Relaxed crystal structures

ZrPd7As2 (I4/mmm), relaxed in r2SCAN:
{"group": "I4/mmm", "cell": {"a": 4.072, "c": 19.905}, "sites": [["Zr", "2a", 0, 0, 0], ["Pd", "2b", 0, 0, 0.5], ["Pd", "4d", 0, 0.5, 0.25], ["Pd", "8g", 0, 0.5, 0.0988], ["As", "4e", 0, 0, 0.3254]]}

LiZrPd6 (P4/mmm), relaxed in r2SCAN:
{"group": "P4/mmm", "cell": {"a": 5.616, "c": 3.881}, "sites": [["Li", "1a", 0, 0, 0], ["Zr", "1c", 0.5, 0.5, 0], ["Pd", "2f", 0, 0.5, 0], ["Pd", "4k", 0.2465, 0.2465, 0.5]]}

LiZrPd6 (Fm-3m), relaxed in r2SCAN:
{"group": "Fm-3m", "cell": {"a": 7.887}, "sites": [["Zr", "4a", 0, 0, 0], ["Li", "4b", 0.5, 0.5, 0.5], ["Pd", "24d", 0, 0.25, 0.25]]}

TmZr2Pd9 (P4/mmm), relaxed in r2SCAN:
{"group": "P4/mmm", "cell": {"a": 4.011, "c": 12.079}, "sites": [["Tm", "1a", 0, 0, 0], ["Zr", "2g", 0, 0, 0.3323], ["Pd", "1c", 0.5, 0.5, 0], ["Pd", "2e", 0, 0.5, 0.5], ["Pd", "2h", 0.5, 0.5, 0.3362], ["Pd", "4i", 0, 0.5, 0.1721]]}

DyZrPd6 (P4/mmm), relaxed in r2SCAN:
{"group": "P4/mmm", "cell": {"a": 4.036, "c": 8.098}, "sites": [["Dy", "1a", 0, 0, 0], ["Zr", "1b", 0, 0, 0.5], ["Pd", "1c", 0.5, 0.5, 0], ["Pd", "1d", 0.5, 0.5, 0.5], ["Pd", "4i", 0, 0.5, 0.2586]]}

DyZrPd6 (Fm-3m), relaxed in r2SCAN:
{"group": "Fm-3m", "cell": {"a": 8.075}, "sites": [["Zr", "4a", 0, 0, 0], ["Dy", "4b", 0.5, 0.5, 0.5], ["Pd", "24d", 0, 0.25, 0.25]]}
